Relaxed surfaces of LaHg2Bi (P4/mmm)

Miller indices refer to the conventional cell with roughly a = 4.7 Å, c = 5.2 Å. A slab's termination, or an adsorbate's site, needn't be the most stable one. Unless it was free, the lattice is the bulk crystal's, which may come from another functional.

A (001) slab (2 Bi, 4 Hg and 2 La atoms), relaxed in RPBE with the first 4 atoms held:
8
Lattice="4.7442 0 0 0 4.7442 0 0 0 23.6945" pbc="T T F"
Bi 2.372 2.372 6.344
La 0 0 6.763
Hg 2.372 0 9.255
Hg 0 2.372 9.255
Bi 2.372 2.372 11.926
La 0 0 11.99
Hg 2.372 0 14.83
Hg 0 2.372 14.83

A (001) slab with OH added as an adsorbate (4 Bi, 1 H, 8 Hg, 4 La and 1 O atoms), relaxed in RPBE with the first 8 atoms held:
18
Lattice="4.7442 4.7442 0 -4.7442 4.7442 0 0 0 23.6945" pbc="T T F"
Hg 0 2.372 6.356
Hg -2.372 4.744 6.356
Hg 2.372 4.744 6.356
Hg 0 7.116 6.356
La 0 0 9.255
Bi -2.372 2.372 9.255
Bi 2.372 2.372 9.255
La 0 4.744 9.255
Hg 2.372 4.923 11.901
Hg 0.442 2.064 11.98
Hg -2.372 4.028 11.974
Hg -0.442 6.809 11.98
La -4.302 4.613 14.639
La -0.442 4.613 14.639
Bi 2.372 2.719 14.66
Bi 2.372 6.455 14.682
O -2.372 4.598 16.157
H -2.372 3.802 16.725

A (001) slab (4 Bi, 8 Hg and 4 La atoms), relaxed in RPBE with the first 8 atoms held:
16
Lattice="4.7442 4.7442 0 -4.7442 4.7442 0 0 0 23.6945" pbc="T T F"
Hg 0 2.372 6.356
Hg -2.372 4.744 6.356
Hg 2.372 4.744 6.356
Hg 0 7.116 6.356
La 0 0 9.255
Bi -2.372 2.372 9.255
Bi 2.372 2.372 9.255
La 0 4.744 9.255
Hg -0.51 2.351 11.955
Hg 2.354 4.231 11.956
Hg -2.351 5.253 11.955
Hg 0.513 7.136 11.957
La -4.743 4.744 14.365
La 0.001 4.744 14.366
Bi -2.371 2.372 14.871
Bi -2.371 7.116 14.87
